Relaxed structures from a DFT study of these cases:
- an O vacancy with added 2 H near the interface of amorphous HfO2 on amorphous InGaZnO4
- an O vacancy near the interface of amorphous HfO2 on amorphous InGaZnO4

They can include metastable forms and reference structures, such as a clean host or a free molecule. Learned potentials proposed many of the starting structures, and made any amorphous part.

A periodic cell (Ga20H2Hf40In20O159Zn20, charge +1, net moment 1 μB), relaxed in r2SCAN:
261
Lattice="11 0 0 0 11 0 0 0 26.3517" pbc="T T T"
O 7.853 1.015 0.098
O 6.07 8.404 0.127
In 1.735 9.323 0.229
O 4.396 5.725 0.444
O 5.194 0.098 0.459
Ga 0.894 4.372 0.73
O 3.446 8.274 0.674
In 9.504 2.219 0.877
O 10.387 5.623 0.884
Zn 5.214 2.051 0.978
O 0.205 7.994 1.125
Zn 6.95 7.458 1.596
O 7.6 9.821 1.572
O 7.185 5.413 1.707
In 4.838 9.576 1.808
In 9.713 9.61 1.83
O 0.766 10.325 1.844
In 1.879 1.084 1.896
Zn 7.245 0.634 2.028
O 0.806 2.91 2.029
O 1.85 5.42 1.993
O 3.67 2.177 2.185
Ga 9.012 5.533 2.217
In 3.656 6.605 2.228
O 6.679 2.443 2.286
O 8.76 7.489 2.261
Ga 0.666 6.82 2.483
O 9.231 0.871 2.621
O 9.246 3.692 2.642
O 5.365 7.772 2.794
O 3.231 10.486 2.824
Zn 2.92 3.787 2.889
Zn 6.22 4.196 2.952
O 1.995 7.877 3.138
O 5.879 10.948 3.358
O 4.513 4.85 3.45
O 10.441 5.988 3.624
Ga 1.644 9.671 3.56
Zn 4.221 0.978 3.71
In 0.099 3.908 3.836
Zn 8.224 2.466 3.885
O 10.298 9.328 3.894
O 1.228 0.653 4.087
In 9.09 7.654 4.483
In 10.196 0.38 4.589
O 1.997 4.03 4.598
O 7.641 6.026 4.552
In 5.78 7.225 4.783
Ga 6.83 10.429 4.832
O 3.676 6.804 4.897
O 7.268 8.701 4.943
O 6.76 3.294 4.966
O 10.147 2.597 5.132
O 8.166 0.7 5.24
O 3.73 1.79 5.382
O 2.095 9.501 5.4
In 3.688 4.78 5.543
Ga 7.23 4.817 5.883
Ga 2.983 8.034 6.027
In 2.019 0.66 6.102
Zn 5.431 2.162 6.056
O 5.933 0.103 6.305
O 5.601 5.587 6.322
O 9.82 7.634 6.451
O 10.968 10.771 6.501
O 4.736 8.461 6.672
Zn 0.359 8.829 6.768
Ga 10.579 3.053 6.886
O 10.94 4.86 6.883
Ga 7.742 1.001 7.101
O 1.77 7.44 7.254
O 8.273 4.898 7.398
Ga 4.845 10.135 7.449
Ga 9.66 6.148 7.458
O 0.976 1.98 7.6
O 3.21 4.559 7.596
Zn 1.597 5.574 7.625
O 6.459 2.271 7.681
Zn 5.486 6.955 7.74
O 3.108 10.703 7.707
O 9.179 2.192 7.775
O 8.452 10.612 8.075
In 10.403 0.387 8.458
O 7.177 7.272 8.605
O 0.563 9.471 8.823
In 7.747 3.508 8.955
O 5.721 10.42 9.016
Zn 1.942 2.3 9.232
H 0.484 4.098 9.17
O 10.382 6.551 9.163
In 7.552 9.174 9.22
Ga 4.091 4.549 9.34
O 4.529 6.447 9.309
Ga 2.339 9.956 9.258
Zn 5.456 1.414 9.405
O 3.881 2.658 9.54
O 6.024 4.421 10.049
Ga 10.899 8.176 10.015
O 3.622 8.883 10.015
Ga 10.581 4.945 10.131
O 2.085 0.428 10.271
O 7.134 1.969 10.262
O 10.063 0.894 10.424
O 2.587 5.315 10.412
In 6.41 6.547 10.531
O 9.268 8.835 10.541
O 9.03 4.02 10.566
Ga 3.191 7.112 10.624
Ga 4.942 9.827 11.044
O 1.45 2.68 11.113
O 1.387 7.859 11.071
O 6.518 8.799 11.056
O 5.084 0.653 11.286
In 8.252 0.673 11.353
H 7.889 6.307 11.493
Zn 0.615 0.597 11.6
In 3.388 1.743 11.597
Zn 6.639 3.321 11.719
Ga 1.864 4.31 11.886
O 0.094 5.072 11.887
O 4.619 6.758 11.959
O 3.644 3.75 12.373
In 9.752 3.268 12.471
In 8.694 8.501 12.528
O 0.17 9.905 12.567
O 4.293 9.442 12.76
O 7.857 2.172 12.882
Ga 4.547 5.206 12.915
Ga 1.034 8.306 12.95
O 8.103 10.512 13.021
O 10.726 1.597 13.216
O 6.271 4.533 13.225
O 2.586 0.917 13.338
O 10.386 7.424 13.342
O 2.016 6.67 13.447
Zn 5.55 8.187 13.39
O 1.236 3.916 13.722
O 7.3 7.587 13.687
Zn 7.783 5.789 13.867
O 9.378 4.617 14.022
Zn 10.233 10.751 13.967
Hf 0.235 5.708 14.153
Zn 3.307 10.267 14.156
Hf 1.417 2.067 14.485
Hf 7.398 0.977 14.64
O 4.272 5.495 14.748
O 1.855 8.84 14.709
O 5.637 2.239 15.089
O 4.762 8.183 15.246
Hf 3.009 7.124 15.252
Hf 5.675 4.216 15.427
O 8.93 10.878 15.415
O 0.641 0.288 15.525
O 8.409 2.367 15.725
O 6.08 10.824 15.724
O 7.332 5.232 15.777
O 1.653 5.677 15.84
O 2.859 2.549 15.873
O 10.204 6.007 15.933
O 0.077 2.764 15.959
O 3.357 10.676 16.067
Hf 9.212 4.25 16.245
Hf 4.512 1.231 16.539
Hf 9.978 1.138 16.594
Hf 5.833 9.022 16.745
Hf 1.325 9.725 16.71
O 7.535 8.087 16.892
O 2.434 7.865 17.123
O 10.822 8.259 17.139
O 5.363 4.249 17.353
Hf 1.763 3.328 17.496
Hf 0.619 6.414 17.462
O 10.898 4.336 17.662
O 10.473 10.599 17.849
O 5.101 7.387 17.883
O 5.847 1.454 18.045
O 8.326 4.591 18.001
Hf 6.754 6.082 18.133
Hf 9.046 8.761 18.131
O 9.334 1.991 18.316
O 3.462 2.253 18.282
O 2.244 10.266 18.357
O 5.106 9.907 18.512
O 2.124 5.129 18.561
O 7.971 10.409 18.585
O 1.017 1.986 18.703
Hf 3.558 8.491 19
Hf 5.21 3.198 19.16
O 8.125 7.173 19.169
Hf 9.848 3.791 19.331
O 10.601 6.102 19.333
Hf 6.307 0.239 19.749
Hf 9.66 0.435 19.658
Hf 2.553 0.833 19.695
O 5.854 5.272 19.695
O 1.67 7.756 19.668
O 9.979 8.878 19.992
O 6.839 2.487 20.169
O 4.555 1.262 20.385
Hf 1.402 5.752 20.381
O 0.499 0.155 20.629
O 8.653 4.79 20.57
O 4.272 7.582 20.646
O 2.993 9.905 20.613
O 9.678 2.216 20.79
O 4.152 3.827 20.791
O 0.446 4.026 20.75
O 8.104 0.172 20.943
Hf 9.268 6.72 20.903
Hf 0.808 9.104 21.024
O 2.267 1.98 21.402
O 5.976 9.914 21.444
Hf 4.686 5.712 21.582
Hf 7.541 3.532 21.724
O 0.177 7.027 21.754
Hf 0.38 2.234 21.885
O 7.886 7.827 21.851
O 2.562 5.935 21.997
Hf 4.182 9.212 22.249
Hf 4.118 2.33 22.318
O 6.524 5.194 22.285
Hf 7.894 9.774 22.398
O 2.077 8.688 22.61
O 10.041 9.556 22.593
O 4.016 0.213 22.839
O 6.159 2.412 22.881
O 8.978 5.675 22.886
O 5.09 7.378 23.092
O 4.159 4.285 23.211
O 8.688 2.923 23.283
Hf 1.533 6.96 23.45
O 0.602 0.816 23.472
O 0.393 3.399 23.533
Hf 7.256 6.712 23.555
O 8.496 0.13 24.042
O 7.258 8.752 24.126
O 3.256 2.122 24.296
Hf 9.693 4.431 24.362
Hf 10.391 10.429 24.382
O 3.962 9.258 24.519
O 6.106 0.301 24.555
Hf 7.284 1.996 24.569
O 0.099 6.034 24.616
O 2.959 6.335 24.709
Hf 4.105 0.238 24.857
O 5.9 5.83 24.889
O 0.593 8.649 24.895
Hf 1.196 2.079 25.015
Hf 4.006 4.356 25.173
O 8.482 6.322 25.289
Hf 4.583 7.41 25.317
O 5.583 3.066 25.712
O 8.263 3.559 25.67
Hf 7.245 10.021 25.769
O 10.765 0.841 25.939
O 10.767 3.376 25.944
Hf 10.144 7.28 25.877
O 9.279 9.27 25.944
O 2.277 3.693 26.026
O 2.369 0.395 26.109
Zn 6.866 4.82 26.245

A periodic cell (Ga20H2Hf40In20O159Zn20), relaxed in r2SCAN:
261
Lattice="11 0 0 0 11 0 0 0 26.3517" pbc="T T T"
O 7.852 1.042 0.039
O 6.057 8.399 0.098
In 1.73 9.32 0.24
O 5.177 0.084 0.447
O 4.393 5.713 0.44
Ga 0.883 4.363 0.725
O 3.443 8.27 0.674
In 9.479 2.204 0.87
O 10.383 5.619 0.886
Zn 5.245 2.025 0.987
O 0.206 7.988 1.12
O 7.615 9.791 1.53
Zn 6.979 7.521 1.6
O 7.191 5.446 1.697
In 4.841 9.582 1.823
In 9.694 9.605 1.842
O 0.743 10.326 1.836
In 1.878 1.075 1.904
O 0.819 2.911 2.027
O 1.854 5.419 1.971
Zn 7.268 0.608 2.071
O 3.674 2.166 2.182
Ga 9.007 5.534 2.231
In 3.654 6.609 2.227
O 6.664 2.446 2.312
O 8.789 7.48 2.296
Ga 0.66 6.806 2.477
O 9.257 0.876 2.62
O 9.243 3.688 2.64
O 5.368 7.769 2.79
O 3.2 10.475 2.812
Zn 2.917 3.781 2.873
Zn 6.19 4.211 2.878
O 1.984 7.868 3.138
O 4.505 4.861 3.438
O 5.835 10.897 3.39
O 10.459 5.968 3.638
Ga 1.608 9.662 3.56
Zn 4.212 0.964 3.713
Zn 8.166 2.475 3.849
In 0.098 3.89 3.835
O 10.329 9.332 3.908
O 1.226 0.657 4.089
In 9.108 7.649 4.49
In 10.189 0.402 4.583
O 2.004 4.026 4.588
O 7.659 6.016 4.564
In 5.796 7.213 4.773
Ga 6.821 10.415 4.84
O 3.685 6.807 4.896
O 6.761 3.275 5.011
O 7.282 8.691 4.96
O 8.16 0.695 5.233
O 10.156 2.601 5.151
O 3.728 1.776 5.392
O 2.083 9.495 5.401
In 3.693 4.778 5.528
Ga 7.236 4.807 5.891
Ga 2.989 8.036 6.023
In 2.015 0.658 6.101
Zn 5.428 2.159 6.069
O 5.942 0.104 6.321
O 5.605 5.587 6.318
O 9.834 7.631 6.461
O 10.963 10.778 6.497
O 4.738 8.463 6.674
Zn 0.373 8.837 6.753
Ga 10.588 3.057 6.901
O 10.967 4.86 6.908
Ga 7.742 1.011 7.091
O 1.782 7.444 7.26
O 8.282 4.899 7.41
Ga 9.678 6.139 7.462
Ga 4.848 10.135 7.452
O 0.981 1.978 7.606
O 3.221 4.55 7.585
Zn 1.623 5.583 7.64
O 6.456 2.264 7.702
Zn 5.466 6.945 7.739
O 3.111 10.695 7.705
O 9.179 2.199 7.783
O 8.447 10.622 8.073
In 10.402 0.383 8.453
O 7.15 7.266 8.616
O 0.584 9.477 8.812
In 7.743 3.503 8.967
O 5.719 10.403 9.023
Zn 1.953 2.281 9.232
H 0.358 4.038 9.211
O 10.367 6.547 9.178
In 7.535 9.172 9.194
Ga 4.078 4.543 9.337
O 4.507 6.443 9.31
Ga 2.356 9.954 9.265
Zn 5.462 1.396 9.417
O 3.886 2.655 9.537
O 6.021 4.43 10.04
Ga 10.906 8.183 9.989
O 3.623 8.878 10.049
Ga 10.523 4.947 10.168
O 2.112 0.433 10.268
O 7.132 1.974 10.289
O 10.07 0.91 10.41
O 2.533 5.317 10.367
In 6.387 6.525 10.537
O 9.283 8.88 10.489
O 8.954 4.06 10.634
Ga 3.177 7.099 10.633
O 1.44 2.668 11.109
O 1.368 7.843 11.065
O 6.536 8.806 11.075
Ga 4.937 9.815 11.097
O 5.083 0.641 11.304
In 8.261 0.647 11.335
H 7.931 6.484 11.453
Zn 0.625 0.647 11.585
In 3.401 1.754 11.598
Zn 6.617 3.307 11.735
Ga 1.837 4.31 11.868
O 0.068 5.084 11.915
O 4.625 6.731 11.96
O 3.618 3.775 12.298
In 8.551 8.366 12.378
In 9.662 3.289 12.529
O 0.294 9.961 12.574
O 4.293 9.391 12.795
O 7.841 2.119 12.901
Ga 4.545 5.178 12.922
Ga 1.023 8.318 12.942
O 8.184 10.453 12.979
O 10.705 1.616 13.22
O 6.194 4.413 13.245
O 2.62 0.96 13.365
O 2.009 6.691 13.428
O 10.343 7.467 13.368
Zn 5.555 8.165 13.469
O 1.296 3.943 13.728
O 7.319 7.646 13.809
Zn 10.143 10.722 13.864
Hf 0.199 5.716 14.13
Zn 3.307 10.284 14.139
O 9.542 4.496 14.173
Hf 1.386 2.083 14.462
Hf 7.375 0.996 14.644
O 1.871 8.838 14.732
O 4.277 5.496 14.77
O 5.66 2.276 15.11
Hf 2.999 7.114 15.24
Hf 5.803 4.289 15.342
Zn 8.343 7.025 15.264
O 4.748 8.191 15.313
O 8.911 10.891 15.392
O 0.626 0.281 15.531
O 8.376 2.378 15.749
O 6.046 10.829 15.7
O 1.539 5.744 15.818
O 2.818 2.554 15.881
O 7.362 5.376 15.916
O 10.039 6.167 15.943
O 0.078 2.738 15.996
O 3.35 10.702 16.056
Hf 9.247 4.211 16.247
Hf 4.492 1.282 16.511
Hf 9.97 1.109 16.581
O 7.685 8.258 16.695
Hf 1.377 9.752 16.671
Hf 5.855 9.05 16.751
O 2.477 7.843 17.139
O 10.855 8.309 17.146
O 5.406 4.206 17.328
Hf 1.743 3.332 17.491
Hf 0.636 6.474 17.506
O 10.895 4.402 17.601
O 5.238 7.369 17.879
O 10.449 10.617 17.883
O 5.808 1.421 18.037
O 8.344 4.518 18.034
Hf 6.731 5.947 18.167
Hf 9.083 8.799 18.158
O 9.35 2.011 18.303
O 3.434 2.252 18.276
O 2.252 10.28 18.348
O 2.118 5.143 18.55
O 5.107 9.873 18.517
O 7.953 10.408 18.596
O 0.994 2.038 18.748
Hf 3.566 8.48 19.005
Hf 5.183 3.163 19.147
O 8.129 7.164 19.067
Hf 9.869 3.817 19.322
O 10.601 6.078 19.335
O 1.643 7.747 19.634
Hf 9.644 0.488 19.658
Hf 2.535 0.832 19.692
O 5.855 5.179 19.729
Hf 6.295 0.232 19.762
O 9.972 8.812 20.008
O 6.818 2.44 20.15
O 4.527 1.244 20.376
Hf 1.415 5.753 20.399
O 0.475 0.143 20.613
O 8.653 4.79 20.571
O 4.255 7.528 20.62
O 2.989 9.879 20.599
O 9.663 2.249 20.791
O 4.116 3.805 20.792
O 0.46 4.037 20.767
O 8.103 0.176 20.946
Hf 9.264 6.729 20.887
Hf 0.794 9.097 21.033
O 2.251 1.956 21.413
O 5.968 9.906 21.433
Hf 4.673 5.676 21.612
Hf 7.529 3.504 21.699
O 0.18 7.012 21.746
O 7.861 7.821 21.814
Hf 0.371 2.245 21.895
O 2.559 5.929 22.018
Hf 4.108 2.314 22.325
O 6.527 5.174 22.288
Hf 4.174 9.205 22.256
Hf 7.896 9.766 22.393
O 2.072 8.682 22.598
O 10.057 9.529 22.573
O 4.013 0.196 22.833
O 6.146 2.396 22.849
O 8.989 5.706 22.88
O 5.082 7.371 23.077
O 4.156 4.273 23.22
O 8.675 2.933 23.27
O 0.592 0.815 23.458
O 0.388 3.4 23.535
Hf 7.256 6.714 23.544
Hf 1.526 6.962 23.473
O 8.505 0.114 24.003
O 7.265 8.746 24.109
O 3.246 2.1 24.288
Hf 9.68 4.437 24.356
Hf 10.384 10.419 24.373
O 6.106 0.295 24.544
O 3.951 9.248 24.506
Hf 7.275 2 24.576
O 0.096 6.023 24.62
O 2.952 6.331 24.712
Hf 4.107 0.228 24.864
O 5.895 5.832 24.876
O 0.607 8.63 24.887
Hf 1.188 2.061 25.017
Hf 4.009 4.349 25.191
O 8.478 6.324 25.282
Hf 4.584 7.41 25.323
O 8.247 3.587 25.648
O 5.571 3.046 25.701
Hf 7.256 10.026 25.781
O 10.764 0.821 25.92
O 10.75 3.359 25.943
Hf 10.144 7.279 25.878
O 9.29 9.257 25.907
O 2.267 3.685 26.014
O 2.363 0.387 26.104
Zn 6.891 4.87 26.238

A periodic cell (Ga20H2Hf40In20O159Zn20), relaxed in r2SCAN:
261
Lattice="11 0 0 0 11 0 0 0 26.3517" pbc="T T T"
O 7.877 1.046 0.058
O 6.053 8.4 0.109
In 1.727 9.315 0.237
O 4.377 5.711 0.44
O 5.179 0.09 0.464
Ga 0.872 4.343 0.717
O 3.439 8.267 0.673
In 9.531 2.169 0.891
O 10.378 5.599 0.882
Zn 5.231 2.029 1
O 0.213 7.965 1.119
O 7.623 9.786 1.535
Zn 6.971 7.497 1.597
O 7.177 5.428 1.691
In 4.841 9.572 1.822
O 0.741 10.302 1.843
In 1.877 1.048 1.907
In 9.694 9.574 1.851
O 0.748 2.848 1.983
O 1.842 5.372 1.986
Zn 7.264 0.607 2.065
O 3.654 2.157 2.196
Ga 8.993 5.516 2.227
In 3.638 6.605 2.214
O 6.625 2.434 2.349
O 8.786 7.463 2.29
Ga 0.651 6.775 2.475
O 9.254 0.864 2.643
O 9.221 3.668 2.64
O 5.358 7.756 2.79
O 3.195 10.45 2.828
Zn 2.947 3.778 2.895
Zn 6.189 4.217 2.916
O 1.98 7.835 3.134
O 5.837 10.873 3.392
O 4.498 4.889 3.466
O 10.452 5.936 3.636
Ga 1.607 9.625 3.576
Zn 4.217 0.94 3.717
Zn 8.14 2.458 3.848
In 0.095 3.851 3.79
O 10.328 9.305 3.915
O 1.216 0.629 4.092
O 7.648 6.006 4.519
In 9.11 7.619 4.497
In 10.181 0.386 4.591
O 1.986 4.002 4.579
In 5.779 7.208 4.769
Ga 6.826 10.397 4.839
O 3.664 6.835 4.948
O 6.755 3.289 5.014
O 7.287 8.672 4.983
O 8.155 0.696 5.226
O 10.177 2.637 5.186
O 3.723 1.739 5.392
O 2.06 9.451 5.436
In 3.633 4.821 5.55
Ga 7.253 4.827 5.877
In 2.003 0.634 6.094
Zn 5.413 2.175 6.06
Ga 2.99 8.024 6.129
O 5.952 0.099 6.319
O 5.63 5.615 6.323
O 9.913 7.54 6.44
O 10.936 10.76 6.496
O 4.753 8.473 6.721
Zn 0.378 8.822 6.758
Ga 10.611 3.057 6.931
Ga 7.72 0.99 7.084
O 0.083 4.769 7.366
O 8.35 4.908 7.358
O 1.809 7.46 7.399
Ga 9.784 6.105 7.53
Ga 4.86 10.154 7.467
O 0.967 1.923 7.612
O 3.25 4.514 7.564
O 6.453 2.261 7.689
Zn 5.544 6.958 7.747
O 3.124 10.736 7.713
O 9.171 2.187 7.771
Zn 1.716 5.64 8.101
O 8.429 10.604 8.071
In 10.363 0.407 8.456
O 7.196 7.246 8.709
O 0.577 9.57 8.824
In 7.775 3.517 8.91
O 5.727 10.427 9.039
Zn 1.974 2.266 9.174
Ga 4.175 4.506 9.227
O 10.39 6.686 9.229
O 4.478 6.447 9.269
In 7.529 9.184 9.259
Ga 2.36 10.002 9.253
Zn 5.489 1.426 9.422
O 3.87 2.638 9.521
O 6.01 4.401 9.886
Ga 10.876 8.358 10.039
O 3.604 8.903 10.017
O 2.366 5.39 10.096
O 2.102 0.439 10.324
O 7.167 2.01 10.276
O 10.04 0.989 10.429
O 8.985 4.122 10.581
In 6.255 6.569 10.559
Ga 3.119 7.13 10.554
O 9.264 9.112 10.57
Ga 9.793 5.761 10.75
O 1.313 2.741 10.96
O 1.347 7.915 11.092
O 6.452 8.753 11.059
Ga 4.915 9.843 11.079
O 5.065 0.674 11.286
In 8.241 0.656 11.357
H 9.029 6.89 11.465
Zn 0.586 0.596 11.565
In 3.373 1.802 11.56
Ga 1.745 4.383 11.636
Zn 6.706 3.372 11.687
H 7.3 5.821 11.749
O 0.062 5.164 11.93
O 4.453 6.736 11.911
O 3.525 3.89 12.097
In 9.853 3.228 12.393
In 8.839 8.597 12.637
O 0.121 9.892 12.563
O 4.309 9.429 12.793
O 7.943 2.189 12.875
Ga 4.436 5.211 12.907
Ga 1.083 8.328 12.987
O 7.979 10.519 13.031
O 10.819 1.587 13.201
O 6.107 4.404 13.232
O 2.657 0.983 13.335
Zn 5.647 8.267 13.414
O 2.038 6.689 13.459
O 10.466 7.485 13.498
O 1.276 3.924 13.622
O 7.368 7.569 13.622
Zn 7.718 5.713 13.72
O 9.394 4.609 13.954
Zn 10.391 10.792 14.04
Hf 0.267 5.696 14.151
Zn 3.36 10.318 14.163
Hf 1.484 2.141 14.468
Hf 7.442 0.971 14.623
O 4.233 5.485 14.742
O 1.898 8.887 14.707
O 5.674 2.225 15.105
Hf 3.029 7.145 15.253
O 4.803 8.166 15.259
Hf 5.644 4.204 15.417
O 9.006 10.898 15.383
O 0.714 0.317 15.536
O 8.463 2.361 15.719
O 7.327 5.188 15.658
O 6.137 10.818 15.738
O 1.671 5.674 15.837
O 2.927 2.606 15.864
O 0.136 2.791 15.931
O 10.213 5.995 15.923
O 3.41 10.685 16.076
Hf 9.18 4.274 16.192
Hf 4.552 1.237 16.554
Hf 10.03 1.173 16.594
Hf 1.333 9.724 16.721
Hf 5.842 9.031 16.76
O 7.534 8.074 16.892
O 2.439 7.873 17.12
O 10.828 8.257 17.128
O 5.398 4.274 17.367
Hf 0.612 6.403 17.448
Hf 1.78 3.342 17.488
O 10.894 4.325 17.657
O 10.484 10.6 17.826
O 5.098 7.398 17.904
O 8.308 4.617 17.954
O 5.873 1.464 18.059
Hf 9.049 8.757 18.125
Hf 6.732 6.093 18.164
O 9.333 1.982 18.308
O 3.481 2.265 18.282
O 2.259 10.267 18.354
O 5.111 9.917 18.525
O 1.032 1.961 18.647
O 2.12 5.139 18.557
O 7.971 10.399 18.573
Hf 3.556 8.498 19.014
Hf 5.224 3.206 19.172
O 8.117 7.187 19.181
Hf 9.829 3.786 19.308
O 10.591 6.12 19.317
Hf 9.669 0.419 19.649
Hf 2.564 0.836 19.693
O 5.843 5.293 19.719
O 1.669 7.766 19.675
Hf 6.317 0.239 19.759
O 9.983 8.914 19.973
O 6.852 2.506 20.18
O 4.567 1.266 20.386
Hf 1.389 5.762 20.377
O 8.629 4.787 20.534
O 0.513 0.161 20.613
O 3.001 9.918 20.615
O 0.431 4.028 20.72
O 4.268 7.588 20.657
O 9.692 2.206 20.767
O 4.16 3.826 20.797
O 8.112 0.166 20.933
Hf 9.26 6.7 20.902
Hf 0.796 9.114 21.035
O 2.27 1.991 21.387
O 5.986 9.912 21.449
Hf 4.674 5.715 21.599
Hf 7.546 3.544 21.748
O 0.165 7.019 21.748
Hf 0.381 2.237 21.879
O 7.902 7.82 21.858
O 2.55 5.929 21.99
Hf 4.128 2.328 22.327
O 6.513 5.197 22.294
Hf 4.182 9.217 22.259
Hf 7.9 9.77 22.399
O 2.08 8.682 22.601
O 10.071 9.544 22.569
O 4.027 0.216 22.841
O 6.162 2.419 22.88
O 8.959 5.631 22.86
O 5.087 7.379 23.094
O 4.151 4.284 23.217
O 8.716 2.889 23.268
O 0.608 0.81 23.451
O 0.408 3.397 23.521
Hf 1.53 6.958 23.456
Hf 7.252 6.715 23.564
O 8.513 0.111 24.013
O 7.258 8.753 24.12
O 3.259 2.113 24.297
Hf 9.688 4.42 24.354
Hf 10.398 10.414 24.372
O 3.958 9.258 24.511
O 6.117 0.299 24.564
Hf 7.309 1.985 24.581
O 0.094 6.019 24.603
O 2.95 6.333 24.704
Hf 4.119 0.234 24.871
O 5.894 5.834 24.89
O 0.61 8.626 24.884
Hf 1.198 2.059 25.004
Hf 3.999 4.345 25.183
O 8.489 6.337 25.262
Hf 4.58 7.412 25.321
O 8.237 3.597 25.622
O 5.566 3.061 25.73
Hf 7.265 10.019 25.791
O 10.785 0.807 25.918
O 10.744 3.342 25.923
Hf 10.151 7.272 25.87
O 9.298 9.251 25.909
O 2.259 3.683 26.014
O 2.374 0.382 26.11
Zn 6.845 4.817 26.249
